Relaxed structures from a DFT study of C on N's site next to Ti on Al's site in AlN (P63mc)

They can include metastable forms and reference structures, such as a clean host or a free molecule. Learned potentials proposed many of the starting structures, and made any amorphous part.

A periodic cell (Al149CN149Ti, charge +1, net moment 1 μB), relaxed in HSE06:
300
Lattice="15.5237 0 0 -7.7618 13.4439 0 0 0 14.9044" pbc="T T T"
N 0 1.791 1.896
N 3.103 1.781 1.892
N 6.21 1.781 1.892
N 9.313 1.791 1.896
N 12.418 1.792 1.895
N -1.554 4.482 1.896
N 1.55 4.481 1.899
N 4.656 4.454 1.903
N 7.762 4.481 1.899
N 10.867 4.482 1.896
N -3.106 7.173 1.892
N -0.012 7.175 1.892
N 3.081 7.183 1.903
N 6.232 7.183 1.903
N 9.324 7.175 1.892
N -4.656 9.86 1.894
N -1.556 9.86 1.894
N 1.542 9.866 1.892
N 4.656 9.86 1.899
N 7.77 9.866 1.892
N -6.208 12.546 1.892
N -3.106 12.545 1.894
N -0.003 12.546 1.892
N 3.103 12.548 1.896
N 6.21 12.548 1.896
Al 1.546 0.888 2.481
Al 4.656 0.886 2.483
Al 7.766 0.888 2.481
Al 10.867 0.897 2.483
Al 13.969 0.897 2.483
Al 3.071 3.55 2.49
Al 6.241 3.55 2.49
Al -0.011 3.579 2.484
Al 9.324 3.579 2.484
Al 12.418 3.583 2.483
Al -1.563 6.273 2.481
Al 1.505 6.263 2.49
Ti 4.656 6.274 2.501
Al 7.807 6.263 2.49
Al 10.876 6.273 2.481
Al -3.106 8.964 2.481
Al -0.009 8.967 2.483
Al 3.09 9.008 2.49
Al 6.223 9.008 2.49
Al 9.322 8.967 2.483
Al -4.657 11.651 2.481
Al -1.554 11.651 2.481
Al 1.547 11.66 2.481
Al 4.656 11.663 2.484
Al 7.766 11.66 2.481
N 1.544 0.888 4.378
N 4.656 0.89 4.381
N 7.768 0.888 4.378
N 10.867 0.897 4.38
N 13.969 0.897 4.38
N 3.083 3.547 4.378
N 6.23 3.547 4.378
N -0.004 3.583 4.381
N 9.316 3.583 4.381
N 12.418 3.583 4.38
N -1.564 6.272 4.378
N 1.508 6.274 4.378
N 7.804 6.274 4.378
N 10.877 6.272 4.378
N -3.106 8.962 4.38
N -0.006 8.966 4.382
N 3.082 9 4.378
N 6.231 9 4.378
N 9.319 8.966 4.382
N -4.658 11.651 4.38
N -1.553 11.651 4.38
N 1.548 11.662 4.378
N 4.656 11.655 4.381
N 7.765 11.662 4.378
C 4.656 6.274 4.473
Al -0.004 1.79 4.968
Al 3.093 1.762 4.973
Al 6.22 1.762 4.973
Al 9.316 1.79 4.968
Al 12.418 1.792 4.967
Al 4.656 4.356 4.974
Al -1.557 4.48 4.968
Al 1.544 4.477 4.972
Al 7.769 4.477 4.972
Al 10.87 4.48 4.968
Al -3.106 7.172 4.97
Al -0.033 7.176 4.973
Al 2.996 7.233 4.975
Al 6.317 7.233 4.975
Al 9.346 7.176 4.973
Al -4.652 9.862 4.969
Al -1.559 9.862 4.969
Al 1.53 9.884 4.973
Al 4.656 9.868 4.972
Al 7.782 9.884 4.973
Al -6.209 12.547 4.97
Al -3.106 12.541 4.969
Al -0.002 12.547 4.97
Al 3.103 12.552 4.968
Al 6.209 12.552 4.968
N 0 1.792 6.865
N 3.103 1.789 6.868
N 6.209 1.789 6.868
N 9.313 1.792 6.865
N 12.418 1.792 6.865
N -1.553 4.482 6.865
N 1.552 4.481 6.866
N 4.656 4.472 6.863
N 7.761 4.481 6.866
N 10.866 4.482 6.865
N -3.106 7.171 6.867
N -0.005 7.171 6.868
N 3.095 7.175 6.863
N 6.218 7.175 6.864
N 9.317 7.171 6.868
N -4.657 9.859 6.866
N -1.554 9.859 6.866
N 1.549 9.861 6.868
N 4.656 9.859 6.866
N 7.764 9.862 6.868
N -6.209 12.547 6.867
N -3.106 12.547 6.866
N -0.002 12.547 6.867
N 3.103 12.547 6.865
N 6.209 12.547 6.865
Al 4.656 6.274 7.437
Al 1.549 0.893 7.456
Al 4.656 0.892 7.456
Al 7.764 0.893 7.456
Al 10.867 0.897 7.452
Al 13.97 0.897 7.452
Al -0.005 3.583 7.453
Al 3.094 3.578 7.459
Al 6.218 3.578 7.459
Al 9.317 3.583 7.453
Al 12.418 3.584 7.452
Al -1.557 6.272 7.456
Al 1.54 6.269 7.459
Al 7.772 6.269 7.459
Al 10.87 6.272 7.456
Al -3.106 8.963 7.454
Al -0.005 8.965 7.456
Al 3.102 8.975 7.459
Al 6.211 8.975 7.459
Al 9.317 8.965 7.456
Al -4.657 11.651 7.454
Al -1.554 11.651 7.454
Al 1.551 11.655 7.456
Al 4.656 11.656 7.453
Al 7.762 11.655 7.456
N 10.866 0.896 9.349
N 13.97 0.896 9.349
N 0 3.585 9.35
N 9.313 3.585 9.35
N 12.418 3.585 9.349
N 4.656 6.274 9.34
N 4.656 11.651 9.35
N 1.551 0.896 9.352
N 4.656 0.896 9.352
N 7.761 0.896 9.352
N 3.105 3.586 9.353
N 6.208 3.586 9.353
N -1.553 6.273 9.352
N 1.553 6.274 9.353
N 7.76 6.274 9.353
N 10.866 6.273 9.352
N -3.106 8.962 9.35
N -0.001 8.963 9.352
N 3.104 8.961 9.353
N 6.208 8.961 9.353
N 9.313 8.963 9.352
N -4.658 11.651 9.35
N -1.553 11.651 9.35
N 1.552 11.651 9.352
N 7.761 11.651 9.352
Al -0.002 1.792 9.936
Al 3.104 1.79 9.938
Al 6.209 1.79 9.938
Al 9.315 1.792 9.936
Al 12.418 1.792 9.935
Al -1.554 4.48 9.936
Al 1.549 4.48 9.938
Al 4.656 4.482 9.938
Al 7.763 4.48 9.938
Al 10.867 4.48 9.936
Al -3.106 7.171 9.937
Al -0.003 7.171 9.938
Al 3.105 7.169 9.938
Al 6.208 7.169 9.938
Al 9.316 7.171 9.938
Al -4.657 9.86 9.936
Al -1.554 9.86 9.936
Al 1.549 9.86 9.938
Al 4.656 9.862 9.938
Al 7.763 9.86 9.938
Al -6.21 12.547 9.937
Al -3.106 12.546 9.936
Al -0.001 12.547 9.937
Al 3.104 12.549 9.936
Al 6.208 12.549 9.936
N -0.001 1.793 11.834
N 3.104 1.793 11.835
N 6.209 1.793 11.835
N 9.314 1.793 11.834
N 12.418 1.792 11.833
N -1.553 4.481 11.834
N 1.551 4.481 11.837
N 4.656 4.483 11.843
N 7.761 4.481 11.837
N 10.866 4.481 11.834
N -3.106 7.17 11.833
N -0.001 7.17 11.835
N 3.106 7.169 11.843
N 6.207 7.169 11.843
N 9.313 7.17 11.835
N -4.658 9.859 11.833
N -1.553 9.859 11.833
N 1.552 9.859 11.835
N 4.656 9.859 11.837
N 7.761 9.859 11.835
N -6.21 12.547 11.833
N -3.106 12.547 11.833
N -0.001 12.547 11.833
N 3.104 12.548 11.834
N 6.208 12.548 11.834
Al 1.55 0.895 12.417
Al 4.656 0.894 12.417
Al 7.763 0.895 12.417
Al 10.867 0.897 12.418
Al 13.97 0.897 12.418
Al -0.004 3.583 12.419
Al 3.1 3.581 12.417
Al 6.212 3.581 12.417
Al 9.317 3.583 12.419
Al 12.418 3.584 12.418
Al -1.555 6.273 12.417
Al 1.547 6.272 12.417
Al 4.656 6.274 12.421
Al 7.766 6.272 12.417
Al 10.868 6.273 12.417
Al -3.106 8.963 12.418
Al -0.003 8.964 12.417
Al 3.103 8.967 12.417
Al 6.21 8.967 12.417
Al 9.316 8.964 12.417
Al -4.658 11.651 12.418
Al -1.554 11.651 12.418
Al 1.551 11.654 12.417
Al 4.656 11.655 12.419
Al 7.761 11.654 12.417
N 1.55 0.896 14.315
N 4.656 0.895 14.315
N 7.763 0.896 14.315
N 10.866 0.896 14.316
N 13.97 0.896 14.316
N -0.001 3.585 14.318
N 3.102 3.583 14.322
N 6.211 3.583 14.322
N 9.314 3.585 14.318
N 12.418 3.584 14.316
N -1.554 6.272 14.315
N 1.549 6.273 14.322
N 4.656 6.274 14.344
N 7.763 6.273 14.322
N 10.867 6.272 14.315
N -3.106 8.963 14.315
N -0.002 8.963 14.315
N 3.103 8.965 14.322
N 6.209 8.965 14.322
N 9.314 8.963 14.316
N -4.658 11.651 14.315
N -1.553 11.651 14.315
N 1.552 11.653 14.315
N 4.656 11.652 14.318
N 7.76 11.653 14.315
Al -0.002 1.791 14.901
Al 3.102 1.783 14.898
Al 6.21 1.783 14.898
Al 9.315 1.791 14.901
Al 12.418 1.792 14.902
Al -1.556 4.481 14.901
Al 1.546 4.478 14.9
Al 4.656 4.466 14.874
Al 7.767 4.478 14.9
Al 10.868 4.481 14.901
Al -3.106 7.171 14.899
Al -0.01 7.173 14.898
Al 3.09 7.178 14.874
Al 6.222 7.178 14.875
Al 9.322 7.173 14.898
Al -4.656 9.86 14.9
Al -1.556 9.86 14.9
Al 1.544 9.865 14.898
Al 4.656 9.866 14.9
Al 7.768 9.865 14.898
Al -6.209 12.547 14.899
Al -3.106 12.545 14.9
Al -0.002 12.547 14.899
Al 3.103 12.55 14.901
Al 6.209 12.55 14.901

A periodic cell (Al149CN149Ti), relaxed in HSE06:
300
Lattice="15.5237 0 0 -7.7618 13.4439 0 0 0 14.9044" pbc="T T T"
Al -0.001 1.792 0
Al 9.314 1.792 0
Al 12.418 1.793 0
Al -1.554 4.481 0
Al 10.867 4.481 0
Al -4.657 9.859 -0.001
Al -1.554 9.859 -0.001
Al -3.106 12.547 -0.001
Al 3.103 12.549 0
Al 6.209 12.549 0
N -0.001 1.792 1.898
N 3.099 1.778 1.894
N 6.213 1.778 1.894
N 9.313 1.792 1.898
N 12.418 1.793 1.898
N 4.656 4.412 1.869
N -1.554 4.482 1.898
N 1.553 4.482 1.898
N 7.759 4.482 1.898
N 10.866 4.482 1.898
N -3.106 7.172 1.895
N -0.015 7.173 1.894
N 3.044 7.205 1.869
N 6.268 7.205 1.869
N 9.328 7.173 1.894
N -4.656 9.86 1.896
N -1.556 9.86 1.896
N 1.542 9.87 1.894
N 4.656 9.857 1.898
N 7.771 9.87 1.894
N -6.209 12.547 1.895
N -3.106 12.545 1.896
N -0.002 12.547 1.895
N 3.103 12.548 1.898
N 6.209 12.548 1.898
Ti 4.656 6.274 2.434
Al 1.548 0.89 2.486
Al 4.656 0.89 2.485
Al 7.765 0.89 2.486
Al 10.866 0.897 2.485
Al 13.97 0.897 2.485
Al -0.004 3.583 2.486
Al 3.086 3.557 2.497
Al 6.226 3.557 2.497
Al 9.316 3.583 2.486
Al 12.418 3.584 2.485
Al -1.561 6.274 2.486
Al 1.518 6.272 2.497
Al 7.794 6.272 2.497
Al 10.873 6.274 2.486
Al -3.106 8.963 2.484
Al -0.006 8.965 2.485
Al 3.089 8.992 2.497
Al 6.224 8.992 2.497
Al 9.318 8.965 2.485
Al -4.657 11.651 2.484
Al -1.554 11.651 2.484
Al 1.548 11.658 2.486
Al 4.656 11.655 2.486
Al 7.765 11.658 2.486
C 4.656 6.274 4.323
N 1.547 0.889 4.383
N 4.656 0.889 4.383
N 7.765 0.889 4.382
N 10.866 0.897 4.382
N 13.97 0.897 4.382
N -0.003 3.584 4.383
N 3.088 3.553 4.385
N 6.224 3.553 4.385
N 9.315 3.584 4.383
N 12.418 3.584 4.382
N -1.562 6.274 4.382
N 1.516 6.277 4.385
N 7.797 6.277 4.385
N 10.874 6.274 4.382
N -3.106 8.963 4.382
N -0.007 8.966 4.383
N 3.083 8.992 4.385
N 6.229 8.992 4.385
N 9.32 8.966 4.383
N -4.658 11.651 4.382
N -1.554 11.651 4.382
N 1.547 11.659 4.383
N 4.656 11.653 4.383
N 7.765 11.659 4.383
Al -0.001 1.792 4.969
Al 3.099 1.776 4.975
Al 6.213 1.776 4.975
Al 9.314 1.792 4.969
Al 12.418 1.793 4.969
Al 4.656 4.446 4.964
Al -1.554 4.481 4.969
Al 1.553 4.482 4.97
Al 7.759 4.482 4.97
Al 10.866 4.481 4.969
Al -3.106 7.171 4.971
Al -0.018 7.174 4.975
Al 3.074 7.188 4.964
Al 6.239 7.188 4.964
Al 9.33 7.174 4.975
Al -4.655 9.861 4.97
Al -1.557 9.861 4.97
Al 1.539 9.872 4.975
Al 4.656 9.857 4.97
Al 7.773 9.872 4.975
Al -6.209 12.547 4.971
Al -3.106 12.544 4.97
Al -0.002 12.547 4.971
Al 3.103 12.548 4.969
Al 6.209 12.548 4.969
N -0.001 1.792 6.867
N 3.102 1.785 6.872
N 6.21 1.785 6.872
N 9.314 1.792 6.867
N 12.418 1.793 6.867
N -1.554 4.481 6.867
N 1.551 4.481 6.869
N 4.656 4.462 6.873
N 7.761 4.481 6.869
N 10.866 4.481 6.867
N -3.106 7.171 6.869
N -0.008 7.172 6.872
N 3.087 7.18 6.873
N 6.225 7.18 6.873
N 9.32 7.172 6.872
N -4.656 9.86 6.868
N -1.555 9.86 6.868
N 1.546 9.864 6.872
N 4.656 9.859 6.869
N 7.767 9.864 6.872
N -6.209 12.547 6.869
N -3.106 12.546 6.868
N -0.002 12.547 6.869
N 3.103 12.548 6.867
N 6.209 12.548 6.867
Al 4.656 6.274 7.413
Al 1.55 0.894 7.455
Al 4.656 0.893 7.455
Al 7.763 0.894 7.455
Al 10.866 0.896 7.452
Al 13.97 0.896 7.452
Al -0.001 3.585 7.451
Al 3.103 3.581 7.454
Al 6.209 3.581 7.454
Al 9.314 3.585 7.451
Al 12.418 3.585 7.452
Al -1.556 6.273 7.455
Al 1.547 6.275 7.454
Al 7.765 6.275 7.454
Al 10.868 6.273 7.455
Al -3.106 8.963 7.454
Al -0.004 8.964 7.455
Al 3.1 8.966 7.454
Al 6.212 8.965 7.454
Al 9.316 8.964 7.455
Al -4.658 11.651 7.454
Al -1.554 11.651 7.454
Al 1.551 11.654 7.455
Al 4.656 11.652 7.451
Al 7.762 11.654 7.455
N -0.003 3.584 9.349
N 9.315 3.584 9.349
N 4.656 6.274 9.334
N 4.656 11.654 9.349
N 1.55 0.895 9.352
N 4.656 0.894 9.352
N 7.763 0.895 9.352
N 10.866 0.897 9.35
N 13.97 0.897 9.35
N 3.102 3.583 9.353
N 6.211 3.583 9.353
N 12.418 3.584 9.35
N -1.555 6.273 9.352
N 1.549 6.273 9.353
N 7.764 6.273 9.353
N 10.867 6.273 9.352
N -3.106 8.963 9.352
N -0.002 8.963 9.352
N 3.103 8.966 9.353
N 6.209 8.966 9.353
N 9.315 8.963 9.352
N -4.658 11.651 9.352
N -1.553 11.651 9.352
N 1.552 11.653 9.352
N 7.761 11.653 9.352
Al -0.002 1.792 9.936
Al 3.103 1.791 9.935
Al 6.209 1.791 9.935
Al 9.314 1.792 9.936
Al 12.418 1.793 9.936
Al -1.554 4.48 9.936
Al 1.549 4.48 9.933
Al 4.656 4.485 9.926
Al 7.763 4.48 9.933
Al 10.866 4.48 9.936
Al -3.106 7.17 9.937
Al -0.003 7.171 9.935
Al 3.107 7.168 9.926
Al 6.206 7.168 9.926
Al 9.315 7.171 9.935
Al -4.657 9.859 9.937
Al -1.554 9.859 9.937
Al 1.55 9.86 9.935
Al 4.656 9.861 9.933
Al 7.762 9.86 9.935
Al -6.21 12.548 9.937
Al -3.106 12.547 9.937
Al -0.001 12.548 9.937
Al 3.104 12.549 9.936
Al 6.208 12.549 9.936
N -0.002 1.792 11.834
N 3.104 1.79 11.832
N 6.209 1.79 11.832
N 9.314 1.792 11.834
N 12.418 1.793 11.834
N -1.554 4.481 11.834
N 1.549 4.48 11.831
N 4.656 4.482 11.834
N 7.764 4.48 11.831
N 10.866 4.481 11.834
N -3.106 7.171 11.834
N -0.003 7.171 11.832
N 3.105 7.17 11.834
N 6.208 7.17 11.834
N 9.316 7.171 11.832
N -4.657 9.859 11.835
N -1.554 9.859 11.835
N 1.549 9.86 11.832
N 4.656 9.862 11.831
N 7.763 9.86 11.832
N -6.21 12.547 11.834
N -3.106 12.547 11.835
N -0.001 12.547 11.834
N 3.104 12.548 11.834
N 6.208 12.548 11.834
Al 1.55 0.895 12.418
Al 4.656 0.895 12.418
Al 7.762 0.895 12.418
Al 10.866 0.896 12.42
Al 13.97 0.896 12.42
Al -0.002 3.584 12.42
Al 3.1 3.582 12.409
Al 6.212 3.582 12.409
Al 9.315 3.584 12.42
Al 12.418 3.585 12.42
Al -1.554 6.273 12.418
Al 1.547 6.272 12.409
Al 4.656 6.274 12.416
Al 7.765 6.272 12.409
Al 10.867 6.273 12.418
Al -3.106 8.963 12.42
Al -0.002 8.963 12.418
Al 3.103 8.967 12.41
Al 6.209 8.967 12.41
Al 9.314 8.963 12.418
Al -4.658 11.651 12.42
Al -1.553 11.651 12.42
Al 1.551 11.653 12.418
Al 4.656 11.653 12.42
Al 7.761 11.653 12.418
N 1.549 0.895 14.316
N 4.656 0.896 14.316
N 7.763 0.895 14.316
N 10.866 0.897 14.318
N 13.97 0.897 14.318
N -0.002 3.584 14.319
N 3.098 3.58 14.308
N 6.215 3.58 14.308
N 9.314 3.584 14.319
N 12.418 3.584 14.318
N -1.555 6.273 14.316
N 1.544 6.271 14.308
N 4.656 6.274 14.333
N 7.768 6.271 14.308
N 10.868 6.273 14.316
N -3.106 8.963 14.317
N -0.001 8.963 14.316
N 3.103 8.97 14.308
N 6.21 8.971 14.308
N 9.314 8.963 14.316
N -4.658 11.651 14.317
N -1.553 11.651 14.317
N 1.552 11.654 14.316
N 4.656 11.653 14.319
N 7.761 11.654 14.316
Al 3.102 1.787 14.901
Al 6.211 1.787 14.901
Al 1.55 4.48 14.901
Al 4.656 4.459 14.87
Al 7.763 4.48 14.901
Al -3.106 7.17 14.902
Al -0.006 7.171 14.901
Al 3.085 7.181 14.87
Al 6.228 7.181 14.87
Al 9.319 7.171 14.901
Al 1.548 9.863 14.901
Al 4.656 9.861 14.901
Al 7.765 9.863 14.901
Al -6.21 12.548 14.902
Al -0.001 12.548 14.903

A periodic cell (Al149CN149Ti, charge -1, net moment 1 μB), relaxed in HSE06:
300
Lattice="15.5237 0 0 -7.7618 13.4439 0 0 0 14.9044" pbc="T T T"
Al 3.142 1.783 0
Al 6.219 1.794 0.003
Al 9.3 1.798 0.006
Al 12.385 1.811 0.024
Al 1.562 4.519 0
Al 4.656 4.481 0
Al 7.758 4.484 0.002
Al 10.856 4.494 0.003
Al -3.111 7.177 0.001
Al 3.111 7.178 0.003
Al 6.209 7.166 0.002
Al 9.311 7.169 0.002
Al 4.654 9.844 0.006
Al 7.767 9.844 0.003
Al -4.655 9.851 0.001
Al -1.551 9.86 -0.001
Al 1.556 9.862 -0.001
Al 0.005 12.55 -0.001
Al 6.208 12.51 0.024
Al 3.119 12.557 -0.001
N 3.109 1.79 1.901
N 6.208 1.794 1.902
N 9.299 1.796 1.906
N 12.378 1.809 1.936
N -1.561 4.489 1.899
N 1.552 4.487 1.901
N 4.654 4.48 1.899
N 7.756 4.483 1.901
N 10.856 4.49 1.904
N -3.109 7.173 1.901
N -0.001 7.172 1.898
N 3.104 7.169 1.902
N 6.207 7.165 1.901
N 9.31 7.168 1.901
N 4.652 9.845 1.906
N 7.763 9.846 1.904
N -4.657 9.854 1.901
N -1.553 9.859 1.899
N 1.552 9.858 1.9
N -6.208 12.537 1.899
N -3.104 12.546 1.898
N -0.002 12.548 1.9
N 3.103 12.547 1.904
N 6.203 12.505 1.936
N 0.002 1.794 2.005
Al 13.958 0.889 2.444
Al 1.545 0.89 2.486
Al 4.655 0.895 2.485
Al 7.756 0.896 2.488
Al 10.852 0.897 2.494
Al -0.01 3.582 2.486
Al 3.098 3.582 2.482
Al 6.206 3.585 2.485
Al 9.31 3.586 2.487
Al 12.412 3.59 2.491
Al -1.555 6.275 2.482
Al 1.55 6.274 2.485
Al 4.655 6.271 2.485
Al 7.76 6.273 2.487
Al 10.863 6.276 2.487
Al -3.105 8.963 2.486
Al -0.001 8.963 2.482
Al 3.101 8.959 2.488
Al 6.208 8.959 2.487
Al 9.314 8.959 2.487
Al -4.658 11.649 2.482
Al 4.65 11.639 2.494
Al 7.763 11.643 2.491
Al -1.553 11.652 2.482
Al 1.552 11.652 2.482
N 1.565 0.887 4.393
N 4.659 0.895 4.384
N 7.757 0.895 4.386
N 10.853 0.892 4.392
N 13.956 0.888 4.375
N -0.002 3.601 4.393
N 3.104 3.585 4.383
N 6.208 3.585 4.384
N 9.31 3.586 4.386
N 12.415 3.593 4.391
N -1.555 6.28 4.382
N 1.552 6.277 4.384
N 4.656 6.273 4.384
N 7.76 6.273 4.385
N 10.864 6.277 4.385
N -3.104 8.963 4.384
N -0.001 8.964 4.382
N 3.101 8.96 4.386
N 6.208 8.959 4.386
N 9.315 8.96 4.385
N -4.653 11.647 4.382
N 1.547 11.649 4.382
N 4.646 11.642 4.392
N 7.767 11.645 4.391
N -1.552 11.651 4.382
Al -0.007 1.789 4.93
Al 3.104 1.79 4.968
Al 6.208 1.792 4.969
Al 9.309 1.793 4.971
Al 12.417 1.79 4.955
Al -1.554 4.486 4.969
Al 1.55 4.483 4.968
Al 4.655 4.48 4.967
Al 7.76 4.481 4.97
Al 10.864 4.483 4.969
Al -3.106 7.171 4.968
Al -0.001 7.171 4.967
Al 3.103 7.17 4.969
Al 6.208 7.169 4.97
Al 9.313 7.17 4.971
Al -4.657 9.858 4.968
Al -1.552 9.859 4.968
Al 1.55 9.859 4.969
Al 4.655 9.855 4.971
Al 7.762 9.856 4.969
Al -6.207 12.545 4.969
Al -3.105 12.546 4.967
Al -0.001 12.547 4.969
Al 3.1 12.545 4.97
Al 6.205 12.548 4.955
N 0 1.793 6.846
N 3.108 1.794 6.866
N 6.21 1.793 6.866
N 9.311 1.795 6.867
N 12.416 1.794 6.859
N -1.554 4.486 6.866
N 1.555 4.485 6.866
N 4.659 4.483 6.864
N 7.76 4.482 6.867
N 10.862 4.484 6.865
N -3.106 7.172 6.866
N 0 7.173 6.864
N 3.106 7.171 6.866
N 6.209 7.169 6.867
N 9.313 7.17 6.868
N -4.657 9.858 6.866
N -1.552 9.86 6.866
N 1.552 9.86 6.867
N 4.657 9.855 6.867
N 7.762 9.854 6.865
N -6.206 12.545 6.866
N -3.103 12.547 6.864
N 0 12.547 6.867
N 3.101 12.546 6.865
N 6.208 12.546 6.859
Al 1.548 0.898 7.441
Al 4.658 0.895 7.45
Al 10.867 0.896 7.446
Al 13.974 0.898 7.438
Al -0.001 3.582 7.441
Al 3.106 3.586 7.447
Al 12.417 3.585 7.442
Al 1.552 6.276 7.45
Al 4.657 11.652 7.446
Al 7.761 11.65 7.442
Al 7.762 0.897 7.453
Al 6.209 3.586 7.452
Al 9.313 3.586 7.453
Al -1.553 6.276 7.45
Al 4.657 6.274 7.452
Al 7.761 6.274 7.454
Al 10.866 6.274 7.453
Al -3.105 8.963 7.452
Al 0 8.964 7.454
Al 3.105 8.964 7.454
Al 6.209 8.962 7.453
Al 9.314 8.963 7.453
Al -4.656 11.651 7.45
Al -1.552 11.652 7.454
Al 1.553 11.652 7.456
N 1.555 0.896 9.341
N 4.663 0.894 9.344
N 7.764 0.896 9.35
N 10.865 0.895 9.34
N 13.977 0.9 9.338
N 0.001 3.588 9.341
N 3.109 3.588 9.34
N 6.21 3.586 9.349
N 9.314 3.586 9.349
N 12.416 3.59 9.334
N -1.552 6.28 9.345
N 1.553 6.281 9.344
N 4.658 6.275 9.349
N 10.866 6.276 9.349
N -3.103 8.964 9.349
N 3.105 8.965 9.35
N 6.21 8.962 9.349
N 9.315 8.962 9.349
N -4.652 11.65 9.345
N 7.764 11.647 9.334
N 4.655 11.651 9.34
N 7.762 6.274 9.351
N 0.001 8.965 9.351
N -1.55 11.652 9.351
N 1.554 11.653 9.353
Al 0.005 1.796 9.939
Al 3.11 1.795 9.924
Al 6.212 1.793 9.935
Al 9.319 1.793 9.937
Al 12.419 1.796 9.923
Al -1.557 4.483 9.924
Al 1.556 4.485 9.924
Al 4.658 4.482 9.936
Al 7.763 4.481 9.938
Al 10.868 4.481 9.936
Al -3.105 7.171 9.936
Al 0 7.171 9.937
Al 3.106 7.173 9.935
Al 6.21 7.172 9.938
Al 9.315 7.171 9.937
Al -4.657 9.859 9.936
Al -1.551 9.86 9.938
Al 1.555 9.861 9.939
Al 4.659 9.864 9.937
Al 7.762 9.861 9.936
Al -6.211 12.543 9.924
Al -3.104 12.548 9.937
Al 0.003 12.549 9.939
Al 6.212 12.547 9.923
Al 3.11 12.551 9.939
N 0.024 1.807 11.839
N 3.125 1.799 11.812
N 6.217 1.795 11.83
N 9.316 1.795 11.832
N 12.409 1.805 11.801
N -1.565 4.492 11.814
N 1.568 4.496 11.812
N 4.661 4.484 11.833
N 7.762 4.483 11.834
N 10.863 4.485 11.831
N -3.107 7.174 11.831
N 0.001 7.173 11.834
N 3.11 7.176 11.83
N 6.21 7.17 11.834
N 9.313 7.17 11.833
N -4.656 9.855 11.831
N -1.551 9.86 11.835
N 1.555 9.862 11.836
N 4.659 9.86 11.832
N 7.763 9.855 11.831
N -6.207 12.533 11.814
N -3.102 12.548 11.834
N 0.003 12.549 11.836
N 6.215 12.533 11.801
N 3.111 12.552 11.837
Al 1.581 0.881 12.398
Al 4.665 0.899 12.419
Al 7.768 0.899 12.422
Al 10.878 0.905 12.431
Al 13.963 0.892 12.422
Al 0.001 3.619 12.398
Al 3.104 3.585 12.415
Al 6.211 3.585 12.42
Al 9.316 3.586 12.422
Al 12.419 3.581 12.424
Al -1.556 6.276 12.422
Al 1.558 6.28 12.419
Al 4.657 6.275 12.42
Al 7.762 6.274 12.421
Al 10.866 6.274 12.421
Al -3.105 8.963 12.422
Al 0.002 8.965 12.423
Al 3.11 8.967 12.422
Al 6.21 8.965 12.422
Al 9.314 8.963 12.421
Al -4.657 11.648 12.422
Al -1.549 11.653 12.423
Al 1.561 11.657 12.426
Al 4.67 11.657 12.431
Al 7.758 11.654 12.424
N 1.698 0.827 14.265
N 4.692 0.895 14.315
N 7.758 0.897 14.319
N 10.823 0.906 14.324
C 13.913 0.863 14.342
N 3.106 3.587 14.317
N 6.209 3.587 14.32
N 9.304 3.592 14.321
N 12.394 3.619 14.32
N 0.012 3.746 14.265
N -1.565 6.301 14.317
N 1.568 6.306 14.315
N 4.658 6.273 14.32
N 7.76 6.273 14.319
N 10.859 6.284 14.319
N -3.103 8.964 14.319
N 0.002 8.969 14.32
N 3.103 8.96 14.319
N 6.21 8.951 14.321
N 9.319 8.952 14.319
N -4.64 11.627 14.317
N 4.643 11.609 14.324
N 7.778 11.613 14.32
N -1.547 11.651 14.32
N 1.556 11.654 14.322
Ti 0.005 1.796 14.815
Al -1.562 4.502 14.9
Al -0.001 7.173 14.9
Al -6.197 12.529 14.901
Al -3.103 12.546 14.9
